Relaxed surfaces of K2Cu5Te5 (Cmcm)

Miller indices refer to the conventional cell with roughly a = 4.1 Å, b = 16.1 Å, c = 18.8 Å. A slab's termination, or an adsorbate's site, needn't be the most stable one. Unless it was free, the lattice is the bulk crystal's, which may come from another functional.

A (025) slab (40 Cu, 16 K and 40 Te atoms), relaxed in r2SCAN with the first 48 atoms held:
96
Lattice="4.1084 0 0 2.0542 44.378 0 0 0 31.3461" pbc="T T F"
K 4.108 5.871 12.806
Cu 2.054 26.937 12.885
Cu 4.108 18.022 12.97
Cu 2.054 10.233 13.307
Te 2.054 19.66 13.346
Cu 4.108 36.768 13.504
Te 4.108 11.794 13.593
Cu 4.108 1.99 13.723
Te 4.108 34.143 13.668
Te 2.054 24.388 13.82
Te 4.108 28.276 13.902
K 4.108 40.87 13.883
K 2.054 31.261 14.304
Te 2.054 43.855 14.284
Te 2.054 3.365 14.366
Cu 4.108 25.763 14.464
Te 2.054 37.988 14.518
Te 4.108 15.959 14.593
Cu 2.054 35.363 14.683
Te 2.054 8.092 14.84
Cu 2.054 17.52 14.879
Cu 4.108 9.731 15.216
Cu 2.054 0.816 15.301
K 4.108 21.882 15.38
K 2.054 13.153 16.213
Cu 4.108 34.219 16.292
Cu 2.054 25.303 16.377
Cu 4.108 17.515 16.714
Te 4.108 26.942 16.753
Cu 2.054 44.05 16.91
Te 2.054 19.075 17
Cu 2.054 9.272 17.13
Te 2.054 41.425 17.075
Te 4.108 31.67 17.227
K 4.108 3.773 17.289
Te 2.054 35.558 17.309
Te 2.054 6.759 17.691
K 4.108 38.543 17.71
Te 4.108 10.647 17.773
Te 2.054 0.891 17.925
Cu 2.054 33.044 17.87
Te 2.054 23.241 18
Cu 4.108 42.645 18.089
Te 4.108 15.374 18.247
Cu 4.108 24.801 18.286
Cu 2.054 17.013 18.623
Cu 4.108 8.098 18.708
K 2.054 29.164 18.787
Te 4.108 1.084 7.899
Te 4.108 37.708 8.021
Cu 2.054 2.22 8.806
Cu 2.054 38.708 9.075
K 4.108 42.913 9.296
Te 2.054 20.961 9.706
Cu 4.108 2.931 9.944
Te 2.054 4.468 10.109
Cu 4.108 19.582 10.064
Te 2.054 26.698 10.211
Cu 4.108 39.06 10.379
Te 4.108 17.015 10.534
K 2.054 33.465 10.681
K 4.108 23.729 10.943
Cu 2.054 29.195 10.866
Te 4.108 36.427 10.891
Cu 2.054 18.539 10.969
Te 2.054 40.475 11.013
Te 4.108 30.64 11.062
Te 2.054 8.551 11.211
Cu 4.108 27.855 11.238
Te 4.108 0.721 11.469
Cu 2.054 2.42 11.767
Cu 2.054 37.832 11.876
K 2.054 14.497 12.035
Cu 4.108 9.69 12.071
Cu 2.054 25.416 19.469
Cu 4.108 32.683 19.508
K 4.108 20.521 19.555
Cu 2.054 41.544 19.714
Cu 2.054 7.174 20.352
Te 4.108 26.533 20.382
Te 2.054 4.387 20.545
K 2.054 11.3 20.649
Cu 4.108 16.491 20.626
K 4.108 35.817 20.64
Te 2.054 38.869 20.57
Cu 4.108 5.832 20.736
Te 4.108 42.955 20.724
K 4.108 1.567 20.879
Te 2.054 32.981 20.905
Te 2.054 18.014 21.062
Cu 4.108 40.299 21.142
Te 4.108 8.331 21.382
Cu 2.054 15.446 21.529
Te 4.108 14.069 21.89
Cu 2.054 40.637 22.478
Te 4.108 41.713 23.471
